Relaxed structures from a DFT study of CF4 adsorbed on bare Rh(111)

They can include metastable forms and reference structures, such as a clean host or a free molecule. Learned potentials proposed many of the starting structures, and made any amorphous part.

A slab (CF4Rh64), relaxed in r2SCAN+rVV10 with the first 32 atoms held:
69
Lattice="10.7142 0 0 -5.3571 9.2788 0 0 0 23" pbc="T T F"
Rh 0 1.546 5
Rh 2.679 1.546 5
Rh 5.357 1.546 5
Rh 8.036 1.546 5
Rh -1.339 3.866 5
Rh 1.339 3.866 5
Rh 4.018 3.866 5
Rh 6.696 3.866 5
Rh -2.679 6.186 5
Rh 0 6.186 5
Rh 2.679 6.186 5
Rh 5.357 6.186 5
Rh -4.018 8.506 5
Rh -1.339 8.506 5
Rh 1.339 8.506 5
Rh 4.018 8.506 5
Rh 1.339 0.773 7.187
Rh 4.018 0.773 7.187
Rh 6.696 0.773 7.187
Rh 9.375 0.773 7.187
Rh 0 3.093 7.187
Rh 2.679 3.093 7.187
Rh 5.357 3.093 7.187
Rh 8.036 3.093 7.187
Rh -1.339 5.413 7.187
Rh 1.339 5.413 7.187
Rh 4.018 5.413 7.187
Rh 6.696 5.413 7.187
Rh -2.679 7.732 7.187
Rh 0 7.732 7.187
Rh 2.679 7.732 7.187
Rh 5.357 7.732 7.187
Rh 2.674 0.003 9.337
Rh 5.352 0.003 9.337
Rh 8.031 0.003 9.337
Rh 10.709 0.002 9.337
Rh 1.335 2.322 9.337
Rh 4.013 2.322 9.338
Rh 6.692 2.322 9.337
Rh 9.37 2.322 9.337
Rh -0.005 4.642 9.338
Rh 2.674 4.642 9.337
Rh 5.352 4.642 9.337
Rh 8.031 4.642 9.338
Rh -1.344 6.962 9.338
Rh 1.335 6.962 9.337
Rh 4.013 6.962 9.337
Rh 6.691 6.962 9.337
Rh -0.007 1.55 11.491
Rh 2.671 1.55 11.492
Rh 5.35 1.551 11.492
Rh 8.028 1.55 11.491
Rh -1.347 3.868 11.491
Rh 1.333 3.869 11.491
Rh 4.011 3.87 11.492
Rh 6.687 3.869 11.491
Rh -2.688 6.191 11.492
Rh -0.006 6.191 11.492
Rh 2.672 6.19 11.492
Rh 5.349 6.19 11.491
Rh -4.025 8.51 11.491
Rh -1.347 8.511 11.491
Rh 1.332 8.51 11.491
Rh 4.01 8.51 11.492
F -1.362 4.15 14.642
F -2.433 6.032 14.648
F -0.268 6.019 14.65
C -1.355 5.399 15.088
F -1.356 5.393 16.41

A slab (CF4Rh64), relaxed in r2SCAN+rVV10 with the first 32 atoms held:
69
Lattice="10.7142 0 0 -5.3571 9.2788 0 0 0 23" pbc="T T F"
Rh 0 1.546 5
Rh 2.679 1.546 5
Rh 5.357 1.546 5
Rh 8.036 1.546 5
Rh -1.339 3.866 5
Rh 1.339 3.866 5
Rh 4.018 3.866 5
Rh 6.696 3.866 5
Rh -2.679 6.186 5
Rh 0 6.186 5
Rh 2.679 6.186 5
Rh 5.357 6.186 5
Rh -4.018 8.506 5
Rh -1.339 8.506 5
Rh 1.339 8.506 5
Rh 4.018 8.506 5
Rh 1.339 0.773 7.187
Rh 4.018 0.773 7.187
Rh 6.696 0.773 7.187
Rh 9.375 0.773 7.187
Rh 0 3.093 7.187
Rh 2.679 3.093 7.187
Rh 5.357 3.093 7.187
Rh 8.036 3.093 7.187
Rh -1.339 5.413 7.187
Rh 1.339 5.413 7.187
Rh 4.018 5.413 7.187
Rh 6.696 5.413 7.187
Rh -2.679 7.732 7.187
Rh 0 7.732 7.187
Rh 2.679 7.732 7.187
Rh 5.357 7.732 7.187
Rh 2.674 0.002 9.337
Rh 5.352 0.002 9.337
Rh 8.031 0.003 9.337
Rh 10.709 0.003 9.337
Rh 1.334 2.322 9.337
Rh 4.013 2.322 9.338
Rh 6.692 2.322 9.337
Rh 9.37 2.322 9.337
Rh -0.005 4.642 9.337
Rh 2.674 4.642 9.338
Rh 5.352 4.642 9.338
Rh 8.031 4.642 9.337
Rh -1.344 6.962 9.338
Rh 1.334 6.962 9.338
Rh 4.013 6.962 9.337
Rh 6.691 6.962 9.338
Rh -0.008 1.551 11.492
Rh 2.671 1.551 11.492
Rh 5.35 1.551 11.492
Rh 8.028 1.551 11.492
Rh -1.347 3.869 11.49
Rh 1.332 3.869 11.491
Rh 4.01 3.87 11.492
Rh 6.689 3.87 11.491
Rh -2.688 6.188 11.492
Rh -0.005 6.188 11.491
Rh 2.672 6.19 11.491
Rh 5.349 6.19 11.492
Rh -4.026 8.51 11.491
Rh -1.347 8.512 11.492
Rh 1.333 8.51 11.491
Rh 4.01 8.509 11.492
F -2.407 6.274 14.646
F -0.241 6.27 14.626
F -1.32 8.147 14.668
C -1.319 6.89 15.088
F -1.306 6.867 16.409

A slab (CF4Rh64), relaxed in rev-vdW-DF2 with the first 32 atoms held:
69
Lattice="10.7806 0 0 -5.3903 9.3363 0 0 0 23.1426" pbc="T T F"
Rh 0 1.556 5.031
Rh 2.696 1.556 5.031
Rh 5.39 1.556 5.031
Rh 8.086 1.556 5.031
Rh -1.347 3.89 5.031
Rh 1.347 3.89 5.031
Rh 4.043 3.89 5.031
Rh 6.737 3.89 5.031
Rh -2.696 6.224 5.031
Rh 0 6.224 5.031
Rh 2.696 6.224 5.031
Rh 5.39 6.224 5.031
Rh -4.043 8.559 5.031
Rh -1.347 8.559 5.031
Rh 1.347 8.559 5.031
Rh 4.043 8.559 5.031
Rh 1.347 0.778 7.232
Rh 4.043 0.778 7.232
Rh 6.737 0.778 7.232
Rh 9.433 0.778 7.232
Rh 0 3.112 7.232
Rh 2.696 3.112 7.232
Rh 5.39 3.112 7.232
Rh 8.086 3.112 7.232
Rh -1.347 5.447 7.232
Rh 1.347 5.447 7.232
Rh 4.043 5.447 7.232
Rh 6.738 5.447 7.232
Rh -2.696 7.78 7.232
Rh 0 7.78 7.232
Rh 2.696 7.78 7.232
Rh 5.39 7.78 7.232
Rh 2.689 0.004 9.397
Rh 5.385 0.004 9.397
Rh 8.08 0.004 9.397
Rh 10.775 0.003 9.398
Rh 1.342 2.337 9.398
Rh 4.037 2.337 9.398
Rh 6.732 2.337 9.398
Rh 9.427 2.337 9.398
Rh -0.006 4.671 9.397
Rh 2.689 4.672 9.398
Rh 5.384 4.671 9.398
Rh 8.08 4.671 9.397
Rh -1.353 7.006 9.398
Rh 1.342 7.006 9.397
Rh 4.037 7.006 9.398
Rh 6.732 7.006 9.398
Rh -0.008 1.561 11.564
Rh 2.687 1.561 11.564
Rh 5.383 1.561 11.564
Rh 8.078 1.561 11.564
Rh -1.355 3.894 11.563
Rh 1.34 3.894 11.564
Rh 4.035 3.895 11.564
Rh 6.73 3.895 11.564
Rh -2.704 6.228 11.563
Rh -0.007 6.228 11.562
Rh 2.687 6.229 11.564
Rh 5.382 6.229 11.564
Rh -4.051 8.563 11.563
Rh -1.355 8.564 11.562
Rh 1.34 8.563 11.563
Rh 4.035 8.563 11.564
F -0.223 6.439 14.996
F -2.405 6.474 15.008
F -1.283 8.347 14.97
C -1.301 7.094 15.437
F -1.293 7.117 16.771

A slab (CF4Rh64), relaxed in vdW-DF2 with the first 32 atoms held:
69
Lattice="11.1738 0 0 -5.5869 9.6768 0 0 0 23.9867" pbc="T T F"
Rh 0 1.612 5.214
Rh 2.794 1.612 5.214
Rh 5.587 1.612 5.214
Rh 8.381 1.612 5.214
Rh -1.396 4.032 5.214
Rh 1.396 4.032 5.214
Rh 4.19 4.032 5.214
Rh 6.983 4.032 5.214
Rh -2.794 6.451 5.214
Rh 0 6.451 5.214
Rh 2.794 6.451 5.214
Rh 5.587 6.451 5.214
Rh -4.19 8.871 5.214
Rh -1.396 8.871 5.214
Rh 1.396 8.871 5.214
Rh 4.19 8.871 5.214
Rh 1.396 0.806 7.495
Rh 4.19 0.806 7.495
Rh 6.983 0.806 7.495
Rh 9.777 0.806 7.495
Rh 0 3.226 7.495
Rh 2.794 3.226 7.495
Rh 5.587 3.226 7.495
Rh 8.381 3.226 7.495
Rh -1.396 5.645 7.495
Rh 1.396 5.645 7.495
Rh 4.19 5.645 7.495
Rh 6.983 5.645 7.495
Rh -2.794 8.064 7.495
Rh 0 8.064 7.495
Rh 2.794 8.064 7.495
Rh 5.587 8.064 7.495
Rh 2.788 0.003 9.736
Rh 5.581 0.003 9.736
Rh 8.375 0.003 9.736
Rh 11.168 0.003 9.736
Rh 1.391 2.422 9.736
Rh 4.184 2.422 9.737
Rh 6.978 2.422 9.736
Rh 9.771 2.422 9.736
Rh -0.006 4.841 9.736
Rh 2.788 4.842 9.737
Rh 5.581 4.842 9.737
Rh 8.375 4.841 9.736
Rh -1.402 7.261 9.737
Rh 1.391 7.261 9.736
Rh 4.184 7.261 9.737
Rh 6.978 7.261 9.736
Rh -0.008 1.618 11.984
Rh 2.785 1.618 11.984
Rh 5.579 1.618 11.984
Rh 8.372 1.617 11.984
Rh -1.405 4.036 11.984
Rh 1.389 4.036 11.984
Rh 4.182 4.037 11.985
Rh 6.975 4.036 11.984
Rh -2.804 6.455 11.982
Rh -0.007 6.455 11.982
Rh 2.786 6.456 11.985
Rh 5.578 6.456 11.985
Rh -4.199 8.875 11.984
Rh -1.405 8.877 11.982
Rh 1.389 8.875 11.984
Rh 4.182 8.875 11.985
F -2.526 6.646 15.435
F -0.319 6.609 15.437
F -1.391 8.539 15.436
C -1.413 7.265 15.887
F -1.414 7.265 17.236
